Relaxed point defects in ZrSnO3 (R-3)

Each is one defect in a periodic cell, named by the atoms that it adds and removes. Nearby atoms may have rearranged, and its site needn't be the most stable one. Unless it was free, the lattice is the bulk crystal's, which may come from another functional.

One interstitial Co atom (CoO36Sn12Zr12, charge -3, atomic moments summing to 1.9 μB), loosely relaxed in HSE06:
61
Lattice="-2.7123 -7.8298 6.7609 -8.137 1.566 6.7609 -8.137 -1.566 -6.7609" pbc="T T T"
O -9.849 -1.549 -4.465
Zr -8.175 -1.556 -3.158
O -11.825 -1.558 -2.294
O -6.54 -1.136 -2.113
O -9.076 -3.109 -2.043
Sn -11.031 -3.108 -1.138
Sn -3.051 -0.996 0.768
Sn -8.12 -1.515 1.035
Sn -10.925 -6.429 1.135
Sn -13.794 -1.585 1.313
O -9.938 -4.706 2.042
O -7.171 -3.192 2.041
O -10.079 -1.539 2.048
O -7.315 -6.32 2.15
O -4.65 -1.567 2.135
O -12.748 -6.292 2.218
O -7.239 0.031 2.214
O -9.97 -7.957 2.266
O -15.435 -4.525 2.346
O -12.756 -3.165 2.273
O -4.461 -4.759 2.371
O -12.736 -0.055 2.38
O -1.665 -3.336 2.636
O -15.392 -1.612 2.66
Zr -8.125 -4.714 3.13
Zr -10.858 -3.165 3.1
Zr -13.596 -7.882 3.238
Zr -5.433 -3.142 3.232
Zr -10.885 -0.032 3.323
Zr -5.436 -0.005 3.295
Zr -8.209 -7.853 3.416
Zr -13.648 -4.729 3.404
Zr -2.728 -4.741 3.608
Zr -16.246 -3.168 3.808
O -9.031 -3.15 4.171
O -9.009 -6.149 4.349
O -11.722 -4.677 4.291
O -6.453 -4.601 4.306
O -6.34 -7.847 4.374
O -14.481 -6.381 4.392
O -11.365 -1.676 4.418
O -6.308 -1.621 4.358
O -9.072 0 4.365
O -11.868 -7.793 4.505
O -3.758 -3.171 4.507
O -3.578 -6.402 4.555
O -14.567 -3.607 4.736
O -17.263 -4.769 4.771
Sn -8.202 -1.627 5.371
Sn -10.814 -6.191 5.476
Sn -16.214 -6.436 5.605
Sn -5.525 -6.221 5.559
Sn -11.555 -2.39 6.488
Co -9.432 -1.636 7.559
Sn -8.528 -4.157 7.712
Sn -13.538 -4.726 7.866
O -7.126 -6.548 8.942
O -12.626 -6.368 8.965
O -10.075 -4.648 9.117
Zr -10.874 -6.281 10.066
O -9.088 -6.344 11.176

One interstitial Ni atom (NiO36Sn12Zr12, charge +2, atomic moments summing to 1.9 μB), loosely relaxed in r2SCAN+rVV10:
61
Lattice="-2.7123 -7.8298 6.7609 -8.137 1.566 6.7609 -8.137 -1.566 -6.7609" pbc="T T T"
O -9.956 -1.579 -4.46
Zr -8.159 -1.592 -3.377
Zr -8.13 -4.721 -2.846
O -6.332 -1.628 -2.39
O -11.808 -1.49 -2.283
O -9.022 -3.084 -2.093
Sn -5.262 -3.047 -1.16
Sn -10.986 -3.074 -1.109
Sn -10.886 -6.311 1.137
Sn -8.101 -1.591 1.1
Sn -13.612 -1.62 1.164
Sn -2.682 -1.611 1.253
O -9.953 -7.964 2.223
O -7.259 -6.317 2.2
O -12.77 -6.248 2.232
O -9.91 -4.707 2.213
O -7.17 -3.212 2.224
O -9.97 -1.604 2.192
O -12.623 -0.033 2.202
O -7.196 0.013 2.244
O -4.4 -4.686 2.306
O -15.457 -4.503 2.334
O -12.665 -3.177 2.259
O -15.596 -1.758 2.283
O -4.516 -1.591 2.251
O -1.657 -3.215 2.452
Zr -8.139 -7.883 3.279
Zr -8.111 -4.762 3.289
Zr -10.827 -3.168 3.282
Zr -5.403 -3.191 3.328
Zr -10.845 -0.041 3.283
Zr -5.421 -0.021 3.333
Zr -13.571 -7.821 3.353
Zr -13.556 -4.695 3.372
Zr -2.708 -4.757 3.535
O -6.374 -7.954 4.412
O -11.774 -7.871 4.421
O -14.457 -6.259 4.433
O -8.971 -6.32 4.398
O -11.764 -4.68 4.405
O -6.338 -4.706 4.421
O -9.029 -3.195 4.402
O -11.631 -1.607 4.428
O -6.283 -1.612 4.442
O -9.04 -0.042 4.425
O -3.583 -6.341 4.513
O -3.634 -3.159 4.49
O -14.392 -3.17 4.628
O -17.208 -4.739 4.725
Sn -8.116 -1.621 5.364
Sn -5.497 -6.353 5.548
Sn -10.809 -6.272 5.517
Sn -16.217 -6.47 5.664
Sn -13.491 -4.699 7.908
Ni -8.342 -1.586 7.901
Sn -8.167 -4.701 7.985
O -12.608 -6.325 9.006
O -7.231 -6.312 9.01
O -9.954 -4.688 9.123
Zr -10.842 -6.304 10.111
O -9.074 -6.386 11.24

One interstitial Ni atom (NiO36Sn12Zr12, charge +4), loosely relaxed in r2SCAN+rVV10:
61
Lattice="-2.7123 -7.8298 6.7609 -8.137 1.566 6.7609 -8.137 -1.566 -6.7609" pbc="T T T"
O -9.895 -1.551 -4.488
Zr -8.209 -1.525 -3.338
O -8.978 -3.138 -2.281
O -6.236 -1.74 -2.308
O -11.784 -1.5 -2.297
Sn -10.844 -3.122 -1.199
Sn -5.421 -3.115 -0.717
Sn -13.588 -1.565 0.678
Sn -10.823 -6.313 1.144
Sn -2.751 -1.575 1.182
Sn -8.143 -1.55 1.182
O -12.709 -6.226 2.246
O -9.93 -7.91 2.299
O -7.311 -6.281 2.264
O -9.94 -4.651 2.259
O -15.343 -4.622 2.283
O -4.496 -4.636 2.29
O -7.223 -3.171 2.292
O -1.764 -3.15 2.287
O -12.772 -2.945 2.265
O -15.155 -1.556 2.315
O -4.591 -1.565 2.271
O -10.021 -1.541 2.253
O -12.796 -0.195 2.297
O -7.244 0.041 2.279
Zr -13.604 -7.839 3.34
Zr -13.566 -4.757 3.342
Zr -10.802 -3.157 3.298
Zr -8.158 -7.753 3.375
Zr -8.12 -4.675 3.395
Zr -2.745 -4.705 3.411
Zr -16.332 -3.161 3.364
Zr -5.428 -3.118 3.421
Ni -13.574 -1.56 3.36
Zr -10.814 0.045 3.365
Zr -5.45 0.003 3.351
O -6.39 -7.896 4.446
O -11.794 -4.607 4.416
O -14.348 -2.92 4.427
O -11.995 -1.563 4.407
O -11.777 -7.861 4.466
O -9.021 -6.293 4.476
O -3.584 -6.266 4.482
O -14.405 -6.224 4.467
O -6.371 -4.666 4.485
O -17.156 -4.639 4.492
O -3.631 -3.152 4.49
O -9.126 -3.138 4.464
O -6.294 -1.55 4.501
O -9.122 0.03 4.467
Sn -16.279 -6.28 5.574
Sn -5.44 -6.287 5.595
Sn -10.901 -6.198 5.581
Sn -8.151 -1.554 5.575
Sn -13.563 -4.651 7.937
Sn -8.169 -4.674 7.915
O -12.697 -6.299 9.017
O -7.228 -6.284 9.032
O -10.01 -4.678 9.047
Zr -10.848 -6.238 10.121
O -9.092 -6.303 11.239

One interstitial Ni atom (NiO36Sn12Zr12), loosely relaxed in r2SCAN+rVV10:
61
Lattice="-2.7123 -7.8298 6.7609 -8.137 1.566 6.7609 -8.137 -1.566 -6.7609" pbc="T T T"
O -9.892 -1.547 -4.454
Zr -8.148 -1.556 -3.302
O -11.813 -1.502 -2.306
O -6.328 -1.53 -2.279
O -9.04 -3.08 -2.107
Sn -10.994 -3.079 -1.132
Sn -5.301 -3.045 -1.126
Sn -13.714 -1.693 1.148
Sn -8.14 -1.587 1.118
Sn -2.527 -1.614 1.141
Sn -10.877 -6.278 1.184
O -7.286 -6.265 2.231
O -7.205 -3.202 2.218
O -10.004 -1.577 2.205
O -4.561 -1.579 2.235
O -7.215 0.043 2.193
O -9.955 -7.901 2.289
O -12.73 -6.222 2.29
O -9.927 -4.678 2.265
O -4.454 -4.663 2.275
O -12.679 -3.183 2.309
O -12.64 0.032 2.259
O -15.382 -4.539 2.392
O -1.663 -3.197 2.375
O -15.51 -1.646 2.386
Zr -13.583 -7.828 3.33
Zr -8.13 -7.847 3.314
Zr -10.846 -3.13 3.324
Zr -5.42 -3.117 3.311
Zr -10.858 0.002 3.3
Zr -5.412 0.001 3.255
Zr -8.124 -4.71 3.368
Zr -2.716 -4.706 3.434
Zr -13.56 -4.693 3.459
Zr -16.279 -3.13 3.777
O -6.348 -7.881 4.434
O -6.338 -4.666 4.441
O -9.043 -3.143 4.416
O -6.304 -1.563 4.408
O -9.04 0.015 4.397
O -11.792 -7.84 4.482
O -14.439 -6.281 4.491
O -8.976 -6.271 4.461
O -3.571 -6.298 4.465
O -11.75 -4.639 4.487
O -3.649 -3.147 4.466
O -11.656 -1.56 4.458
O -17.235 -4.712 4.645
O -14.432 -3.16 4.65
Sn -8.124 -1.548 5.457
Sn -16.271 -6.425 5.628
Sn -10.815 -6.257 5.575
Sn -5.445 -6.287 5.556
Ni -8.118 -1.567 7.811
Sn -13.551 -4.672 7.911
Sn -8.165 -4.51 7.893
O -12.633 -6.294 8.983
O -7.197 -6.285 9.005
O -9.979 -4.649 9.042
Zr -10.842 -6.268 10.072
O -9.081 -6.341 11.189

One interstitial Ni atom (NiO36Sn12Zr12, charge -2), loosely relaxed in r2SCAN+rVV10:
61
Lattice="-2.7123 -7.8298 6.7609 -8.137 1.566 6.7609 -8.137 -1.566 -6.7609" pbc="T T T"
O -9.957 -1.595 -4.11
Zr -8.135 -1.602 -2.999
O -6.175 -1.528 -2.246
O -11.997 -1.292 -2.093
O -8.561 -3.163 -1.865
Sn -5.25 -3.119 -1.167
Sn -11.997 -2.721 -0.494
Sn -15.081 -0.981 0.477
Sn -8.041 -1.628 1.075
Sn -10.885 -6.401 1.207
Sn -2.514 -1.568 1.388
Ni -12.911 -1.571 1.456
O -12.539 0.172 2.141
O -7.257 -6.264 2.194
O -9.908 -4.738 2.221
O -12.573 -3.337 2.234
O -7.169 -3.215 2.224
O -9.849 -1.612 2.172
O -7.133 0.041 2.165
O -4.429 -4.695 2.279
O -9.95 -7.984 2.365
O -12.693 -6.322 2.368
O -15.354 -4.639 2.426
O -4.457 -1.595 2.359
O -15.775 -1.545 2.411
O -1.797 -3.147 2.58
Zr -10.823 -3.159 3.241
Zr -10.822 -0.034 3.219
Zr -8.087 -7.866 3.289
Zr -8.119 -4.73 3.323
Zr -5.393 0.008 3.277
Zr -13.519 -4.679 3.403
Zr -5.381 -3.195 3.38
Zr -13.553 -7.808 3.568
Zr -2.706 -4.718 3.586
Zr -16.259 -3.109 3.675
O -9.007 -0.027 4.318
O -6.275 -7.903 4.392
O -8.948 -6.289 4.441
O -6.381 -4.732 4.44
O -9.037 -3.202 4.41
O -11.617 -1.573 4.395
O -3.588 -6.406 4.467
O -11.695 -4.634 4.493
O -14.326 -3.131 4.527
O -6.24 -1.563 4.465
O -14.411 -6.213 4.594
O -3.863 -3.485 4.639
O -11.766 -7.781 4.678
O -17.187 -4.736 4.653
Sn -5.425 -6.338 5.55
Sn -8.159 -1.584 5.465
Sn -16.261 -6.398 5.634
Sn -10.731 -6.144 5.622
Sn -13.519 -4.655 7.887
Sn -8.082 -4.599 8.021
O -12.588 -6.313 8.897
O -7.131 -6.275 9.057
O -9.954 -4.654 9.059
Zr -10.83 -6.275 10.014
O -9.08 -6.319 11.152

One interstitial Ni atom (NiO36Sn12Zr12, charge -4), loosely relaxed in r2SCAN+rVV10:
61
Lattice="-2.7123 -7.8298 6.7609 -8.137 1.566 6.7609 -8.137 -1.566 -6.7609" pbc="T T T"
O -9.895 -1.714 -4.514
Zr -8.188 -1.616 -3.286
O -6.349 -1.534 -2.289
O -11.758 -1.539 -2.25
O -8.92 -3.166 -2.108
Sn -10.811 -3.011 -1.068
Sn -5.536 -3.069 -1.049
Sn -10.755 -6.249 1.215
Sn -13.617 -1.732 1.218
Sn -8.09 -1.646 1.202
Sn -2.758 -1.809 1.287
O -7.714 -6.297 2.096
O -12.649 -6.293 2.214
O -12.671 -0.055 2.182
O -10.03 -7.934 2.286
O -9.972 -4.637 2.342
O -15.149 -4.413 2.293
O -7.129 -3.226 2.326
O -9.966 -1.665 2.25
O -15.409 -1.597 2.344
O -7.2 -0.064 2.32
O -12.549 -3.176 2.365
O -4.557 -1.705 2.372
O -4.31 -4.54 2.49
O -1.784 -3.165 2.617
Zr -10.793 0.018 3.124
Zr -13.574 -7.912 3.184
Zr -8.157 -7.86 3.237
Zr -8.129 -4.791 3.314
Zr -13.51 -4.748 3.363
Zr -5.393 -0.046 3.369
Zr -16.174 -3.2 3.461
Zr -5.438 -3.182 3.55
Zr -10.824 -3.138 3.583
Zr -2.691 -4.695 3.775
O -6.32 -7.845 4.241
O -14.425 -6.344 4.354
O -8.947 -3.135 4.434
O -9.128 0.083 4.44
O -11.912 -8.029 4.451
O -8.902 -6.337 4.519
O -11.701 -4.798 4.503
O -6.35 -4.81 4.477
O -11.65 -1.434 4.452
O -3.577 -6.369 4.645
O -14.377 -3.169 4.575
O -6.26 -1.599 4.576
O -17.058 -4.73 4.651
O -3.685 -3.148 4.777
Sn -16.13 -6.412 5.599
Sn -5.519 -6.45 5.586
Sn -8.185 -1.445 5.637
Sn -10.706 -6.424 5.727
Ni -11.154 -1.942 6.252
Sn -9.703 -3.884 7.142
Sn -12.639 -3.965 7.33
O -7.086 -6.692 8.916
O -12.417 -6.498 8.864
O -10.168 -4.545 9.203
Zr -10.842 -6.264 10.079
O -9.014 -6.322 11.193

One interstitial Ni atom (NiO36Sn12Zr12, charge -3, atomic moments summing to 0.6 μB), loosely relaxed in r2SCAN+rVV10:
61
Lattice="-2.7123 -7.8298 6.7609 -8.137 1.566 6.7609 -8.137 -1.566 -6.7609" pbc="T T T"
O -9.717 -1.588 -4.524
Zr -8.089 -1.622 -3.286
O -11.673 -1.522 -2.306
O -8.906 -3.198 -2.223
O -6.311 -1.594 -2.131
Sn -10.721 -2.995 -1.119
Sn -5.873 -3.457 -0.76
Sn -10.627 -6.365 1.186
Sn -2.883 -1.842 1.17
Sn -13.547 -1.567 1.182
Sn -7.943 -1.647 1.171
O -15.124 -4.403 2.115
O -9.864 -1.574 2.112
O -12.54 -6.289 2.152
O -12.524 -3.135 2.215
O -9.757 -4.726 2.253
O -15.318 -1.566 2.327
O -12.597 0.011 2.3
O -7.149 0.019 2.276
O -9.795 -7.925 2.363
O -7.228 -6.326 2.439
O -4.615 -1.754 2.391
O -7.137 -3.231 2.452
O -1.833 -3.228 2.466
O -4.535 -4.701 2.65
Zr -13.477 -7.908 3.112
Zr -13.502 -4.726 3.23
Zr -10.724 0.001 3.22
Zr -16.187 -3.223 3.275
Zr -10.738 -3.152 3.268
Zr -5.315 -0.012 3.32
Zr -8.072 -4.792 3.512
Zr -8.068 -7.952 3.559
Zr -2.718 -4.683 3.728
Zr -5.456 -3.144 3.692
O -14.353 -6.32 4.263
O -11.653 -4.717 4.335
O -11.354 -1.553 4.332
O -8.986 -3.145 4.437
O -8.992 0.094 4.395
O -11.768 -7.923 4.454
O -6.22 -7.937 4.491
O -17.067 -4.736 4.502
O -14.461 -3.339 4.494
O -8.976 -6.346 4.608
O -6.241 -1.498 4.602
O -3.448 -6.375 4.686
O -6.372 -4.717 4.737
O -3.628 -3.129 4.76
Sn -16.057 -6.318 5.497
Sn -10.899 -6.315 5.604
Sn -8.182 -1.466 5.619
Sn -5.367 -6.432 5.729
Ni -11.531 -1.855 6.13
Sn -10.231 -3.681 7.081
Sn -13.514 -4.519 8.04
O -6.983 -6.715 8.842
O -12.556 -6.239 8.969
O -10.302 -4.516 9.059
Zr -10.747 -6.221 10.067
O -8.928 -6.224 11.091

One interstitial Ni atom (NiO36Sn12Zr12, charge -1, atomic moments summing to 0.9 μB), loosely relaxed in r2SCAN+rVV10:
61
Lattice="-2.7123 -7.8298 6.7609 -8.137 1.566 6.7609 -8.137 -1.566 -6.7609" pbc="T T T"
O -9.801 -1.662 -4.545
Zr -8.108 -1.593 -3.325
O -11.753 -1.527 -2.367
O -8.966 -3.133 -2.193
O -6.32 -1.598 -2.188
Sn -5.417 -3.264 -1.151
Sn -10.872 -3.004 -1.146
Sn -10.711 -6.347 1.152
Sn -8.148 -1.687 1.245
Sn -2.732 -1.707 1.191
Sn -13.505 -1.487 1.199
O -12.653 -6.293 2.117
O -15.403 -4.49 2.133
O -12.65 -3.187 2.207
O -7.245 0 2.207
O -9.834 -7.943 2.312
O -9.881 -4.714 2.254
O -4.612 -1.744 2.295
O -7.277 -6.305 2.409
O -1.832 -3.127 2.438
O -15.335 -1.575 2.369
O -9.95 -1.603 2.383
O -12.56 -0.017 2.442
O -4.587 -4.652 2.481
O -7.289 -3.193 2.492
Zr -13.55 -7.92 3.133
Zr -13.622 -4.769 3.177
Zr -5.381 -0.028 3.2
Zr -10.894 -3.229 3.316
Zr -16.269 -3.129 3.446
Zr -8.092 -7.894 3.492
Zr -8.188 -4.769 3.546
Zr -2.77 -4.653 3.537
Zr -10.76 -0.023 3.512
Zr -5.515 -3.114 3.613
O -14.479 -6.348 4.214
O -11.8 -7.889 4.419
O -11.894 -4.745 4.364
O -3.505 -6.309 4.517
O -17.163 -4.71 4.488
O -14.457 -3.279 4.465
O -8.975 0.23 4.486
O -6.314 -7.921 4.608
O -9.062 -6.383 4.554
O -9.338 -3.511 4.63
O -11.582 -1.673 4.622
O -6.254 -1.461 4.583
O -6.401 -4.701 4.657
O -3.682 -3.142 4.654
Sn -16.196 -6.372 5.457
Sn -10.981 -6.289 5.54
Sn -5.357 -6.33 5.693
Ni -9.811 -2.311 6.049
Sn -7.803 -0.767 5.963
Sn -8.544 -4.062 7.514
Sn -13.594 -4.632 8.058
O -7.008 -6.695 8.781
O -10.197 -4.505 8.921
O -12.691 -6.33 9.049
Zr -10.809 -6.184 9.939
O -9 -6.254 10.999

One interstitial Ni atom (NiO36Sn12Zr12, charge +1, atomic moments summing to 1 μB), loosely relaxed in r2SCAN+rVV10:
61
Lattice="-2.7123 -7.8298 6.7609 -8.137 1.566 6.7609 -8.137 -1.566 -6.7609" pbc="T T T"
O -9.919 -1.543 -4.433
Zr -8.143 -1.555 -3.32
O -11.818 -1.49 -2.286
O -6.33 -1.543 -2.292
O -9.038 -3.073 -2.111
Sn -10.996 -3.086 -1.125
Sn -5.3 -3.047 -1.13
Sn -8.14 -1.576 1.113
Sn -10.886 -6.281 1.176
Sn -13.609 -1.594 1.187
Sn -2.657 -1.57 1.221
O -7.282 -6.28 2.223
O -7.197 -3.195 2.215
O -10.001 -1.575 2.214
O -4.546 -1.562 2.244
O -7.206 0.039 2.216
O -9.951 -7.906 2.282
O -12.75 -6.223 2.282
O -9.93 -4.677 2.255
O -4.44 -4.661 2.257
O -15.41 -4.511 2.322
O -12.677 -3.161 2.306
O -12.631 0.024 2.262
O -1.659 -3.187 2.36
O -15.492 -1.659 2.353
Zr -8.135 -7.841 3.331
Zr -8.123 -4.723 3.331
Zr -10.846 -3.133 3.319
Zr -5.415 -3.147 3.305
Zr -10.847 -0.003 3.322
Zr -5.427 0.008 3.307
Zr -13.579 -7.81 3.364
Zr -13.569 -4.68 3.432
Zr -2.708 -4.711 3.425
Zr -16.283 -3.119 3.801
O -6.35 -7.887 4.439
O -6.336 -4.668 4.422
O -9.039 -3.161 4.411
O -3.639 -3.146 4.448
O -6.292 -1.582 4.415
O -9.031 0.003 4.418
O -11.787 -7.84 4.473
O -14.468 -6.253 4.468
O -8.974 -6.27 4.452
O -3.572 -6.293 4.458
O -11.769 -4.643 4.464
O -11.648 -1.565 4.467
O -17.229 -4.706 4.638
O -14.436 -3.159 4.642
Sn -8.118 -1.589 5.399
Sn -5.443 -6.283 5.55
Sn -16.276 -6.41 5.64
Sn -10.816 -6.246 5.568
Ni -8.126 -1.552 7.834
Sn -13.544 -4.689 7.9
Sn -8.141 -4.636 7.924
O -12.63 -6.303 8.995
O -7.211 -6.289 9.013
O -9.96 -4.668 9.051
Zr -10.844 -6.268 10.077
O -9.086 -6.342 11.211

One interstitial Ni atom (NiO36Sn12Zr12, charge +3, atomic moments summing to 2.7 μB), loosely relaxed in r2SCAN+rVV10:
61
Lattice="-2.7123 -7.8298 6.7609 -8.137 1.566 6.7609 -8.137 -1.566 -6.7609" pbc="T T T"
O -9.942 -1.579 -4.457
Zr -8.16 -1.59 -3.359
Zr -8.138 -4.725 -2.819
O -6.332 -1.621 -2.364
O -11.818 -1.495 -2.297
O -9.042 -3.088 -2.082
Sn -5.267 -3.056 -1.151
Sn -11.011 -3.074 -1.137
Sn -8.131 -1.578 1.114
Sn -10.892 -6.313 1.152
Sn -13.6 -1.615 1.207
Sn -2.678 -1.603 1.235
O -9.957 -7.96 2.242
O -7.258 -6.323 2.198
O -12.766 -6.244 2.246
O -9.918 -4.701 2.209
O -7.187 -3.199 2.201
O -9.98 -1.603 2.2
O -4.518 -1.59 2.233
O -12.633 -0.032 2.215
O -7.209 0.016 2.228
O -4.404 -4.691 2.274
O -12.676 -3.174 2.28
O -15.554 -1.756 2.319
O -15.449 -4.511 2.351
O -1.619 -3.215 2.42
Zr -8.143 -7.88 3.303
Zr -13.572 -7.828 3.343
Zr -8.113 -4.757 3.272
Zr -10.83 -3.171 3.297
Zr -5.406 -3.186 3.303
Zr -10.847 -0.04 3.305
Zr -5.422 -0.026 3.299
Zr -13.558 -4.699 3.396
Zr -2.703 -4.751 3.496
O -11.78 -7.869 4.439
O -6.371 -7.944 4.422
O -14.46 -6.271 4.44
O -8.981 -6.306 4.402
O -11.756 -4.688 4.421
O -6.338 -4.697 4.397
O -9.028 -3.198 4.401
O -11.638 -1.606 4.44
O -6.284 -1.611 4.418
O -9.038 -0.043 4.424
O -3.58 -6.326 4.492
O -3.631 -3.157 4.461
O -17.211 -4.759 4.721
O -14.401 -3.186 4.658
Sn -8.109 -1.625 5.352
Sn -10.809 -6.275 5.509
Sn -5.485 -6.325 5.532
Sn -16.221 -6.49 5.639
Sn -13.5 -4.72 7.926
Ni -8.241 -1.595 7.923
Sn -8.17 -4.698 7.986
O -12.618 -6.328 9.006
O -7.232 -6.301 8.996
O -9.954 -4.695 9.105
Zr -10.847 -6.3 10.116
O -9.074 -6.394 11.228

One interstitial Ni atom (NiO36Sn12Zr12, charge +2, atomic moments summing to 1.9 μB), loosely relaxed in HSE06:
61
Lattice="-2.7123 -7.8298 6.7609 -8.137 1.566 6.7609 -8.137 -1.566 -6.7609" pbc="T T T"
O -9.952 -1.568 -4.427
Zr -8.157 -1.592 -3.364
Zr -8.137 -4.717 -2.851
O -6.337 -1.604 -2.369
O -11.819 -1.493 -2.255
O -9.013 -3.089 -2.092
Sn -5.275 -3.06 -1.172
Sn -10.989 -3.105 -1.128
Sn -8.107 -1.577 1.127
Sn -10.897 -6.324 1.166
Sn -13.577 -1.605 1.193
Sn -2.723 -1.558 1.238
O -9.948 -7.973 2.244
O -7.274 -6.323 2.206
O -9.916 -4.703 2.219
O -7.171 -3.22 2.215
O -9.989 -1.601 2.201
O -12.621 -0.027 2.222
O -12.781 -6.261 2.264
O -4.409 -4.673 2.277
O -15.437 -4.5 2.332
O -12.663 -3.189 2.267
O -15.572 -1.745 2.313
O -4.541 -1.576 2.277
O -7.186 0.025 2.257
O -1.609 -3.223 2.385
Zr -8.141 -7.882 3.303
Zr -8.113 -4.761 3.272
Zr -10.835 -3.168 3.282
Zr -5.408 -3.195 3.315
Zr -10.845 -0.044 3.303
Zr -13.574 -7.829 3.388
Zr -13.56 -4.701 3.381
Zr -5.431 -0.024 3.368
Zr -2.698 -4.743 3.458
O -11.776 -7.875 4.436
O -6.37 -7.948 4.41
O -14.463 -6.258 4.438
O -8.967 -6.31 4.392
O -11.768 -4.673 4.403
O -6.345 -4.699 4.397
O -9.035 -3.199 4.387
O -3.628 -3.172 4.445
O -11.635 -1.609 4.427
O -6.3 -1.626 4.441
O -9.04 -0.04 4.418
O -3.567 -6.314 4.465
O -14.411 -3.193 4.629
O -17.237 -4.722 4.692
Sn -8.137 -1.631 5.339
Sn -10.806 -6.265 5.511
Sn -5.474 -6.328 5.512
Sn -16.243 -6.444 5.641
Sn -13.505 -4.721 7.919
Ni -8.216 -1.596 7.923
Sn -8.146 -4.75 7.99
O -12.61 -6.34 9.016
O -7.223 -6.341 9.035
O -9.952 -4.706 9.097
Zr -10.842 -6.297 10.104
O -9.089 -6.378 11.242

One interstitial Ni atom (NiO36Sn12Zr12, charge +1, atomic moments summing to 1 μB), loosely relaxed in HSE06:
61
Lattice="-2.7123 -7.8298 6.7609 -8.137 1.566 6.7609 -8.137 -1.566 -6.7609" pbc="T T T"
O -9.92 -1.536 -4.426
Zr -8.144 -1.553 -3.326
O -11.817 -1.491 -2.281
O -6.336 -1.533 -2.294
O -9.021 -3.081 -2.124
Sn -10.984 -3.1 -1.15
Sn -5.312 -3.062 -1.153
Sn -8.138 -1.563 1.145
Sn -10.884 -6.285 1.193
Sn -13.611 -1.585 1.215
Sn -2.676 -1.562 1.231
O -7.288 -6.281 2.234
O -7.195 -3.195 2.22
O -10.01 -1.572 2.223
O -7.196 0.052 2.231
O -9.943 -7.913 2.289
O -12.753 -6.234 2.291
O -9.926 -4.67 2.255
O -4.444 -4.658 2.261
O -15.394 -4.517 2.335
O -12.666 -3.167 2.299
O -4.554 -1.56 2.258
O -12.629 0.029 2.271
O -1.683 -3.181 2.375
O -15.486 -1.642 2.368
Zr -8.135 -7.84 3.341
Zr -8.123 -4.718 3.321
Zr -5.418 -3.152 3.305
Zr -10.847 -3.134 3.316
Zr -10.849 -0.007 3.333
Zr -5.426 0.005 3.323
Zr -13.575 -7.815 3.377
Zr -13.566 -4.681 3.417
Zr -2.71 -4.707 3.414
Zr -16.286 -3.119 3.765
O -6.352 -7.892 4.436
O -8.969 -6.263 4.44
O -3.564 -6.288 4.449
O -6.346 -4.659 4.413
O -11.769 -4.639 4.448
O -9.039 -3.155 4.405
O -3.654 -3.16 4.447
O -6.296 -1.586 4.414
O -9.032 0.006 4.411
O -11.788 -7.846 4.471
O -14.456 -6.254 4.46
O -11.652 -1.572 4.456
O -17.236 -4.691 4.622
O -14.449 -3.174 4.618
Sn -8.121 -1.581 5.384
Sn -5.441 -6.276 5.524
Sn -10.819 -6.243 5.544
Sn -16.274 -6.394 5.617
Ni -8.121 -1.555 7.823
Sn -13.544 -4.7 7.92
Sn -8.125 -4.648 7.969
O -12.625 -6.316 9.01
O -7.202 -6.308 9.024
O -9.962 -4.672 9.059
Zr -10.843 -6.263 10.083
O -9.085 -6.34 11.207

One interstitial Ni atom (NiO36Sn12Zr12), loosely relaxed in HSE06:
61
Lattice="-2.7123 -7.8298 6.7609 -8.137 1.566 6.7609 -8.137 -1.566 -6.7609" pbc="T T T"
O -9.885 -1.539 -4.446
Zr -8.144 -1.552 -3.301
O -11.813 -1.504 -2.31
O -6.329 -1.519 -2.281
O -9.026 -3.086 -2.122
Sn -10.986 -3.088 -1.159
Sn -5.307 -3.052 -1.151
Sn -10.877 -6.277 1.205
Sn -13.715 -1.69 1.173
Sn -8.139 -1.582 1.151
Sn -2.53 -1.613 1.168
O -7.292 -6.263 2.24
O -7.204 -3.207 2.224
O -10.012 -1.576 2.214
O -4.578 -1.579 2.243
O -7.209 0.053 2.202
O -9.948 -7.904 2.298
O -12.733 -6.229 2.303
O -9.925 -4.67 2.271
O -4.456 -4.66 2.28
O -12.674 -3.192 2.31
O -12.631 0.047 2.265
O -15.372 -4.549 2.398
O -1.678 -3.197 2.383
O -15.502 -1.633 2.396
Zr -13.582 -7.83 3.339
Zr -8.127 -7.845 3.317
Zr -10.847 -3.129 3.325
Zr -5.424 -3.119 3.311
Zr -10.859 0 3.305
Zr -5.415 -0.001 3.261
Zr -8.126 -4.707 3.365
Zr -2.719 -4.707 3.428
Zr -13.557 -4.696 3.456
Zr -16.28 -3.13 3.741
O -6.348 -7.883 4.43
O -6.347 -4.659 4.434
O -9.047 -3.142 4.411
O -11.657 -1.562 4.449
O -6.304 -1.566 4.403
O -9.041 0.018 4.393
O -11.794 -7.848 4.482
O -14.43 -6.282 4.485
O -8.971 -6.267 4.454
O -3.564 -6.297 4.454
O -11.752 -4.635 4.479
O -3.659 -3.157 4.459
O -17.239 -4.697 4.627
O -14.444 -3.17 4.631
Sn -5.442 -6.281 5.53
Sn -8.123 -1.548 5.462
Sn -16.274 -6.416 5.601
Sn -10.815 -6.259 5.557
Ni -8.122 -1.566 7.803
Sn -13.553 -4.676 7.928
Sn -8.16 -4.509 7.923
O -12.629 -6.302 8.994
O -7.185 -6.306 9.011
O -9.986 -4.65 9.046
Zr -10.84 -6.268 10.075
O -9.082 -6.341 11.18
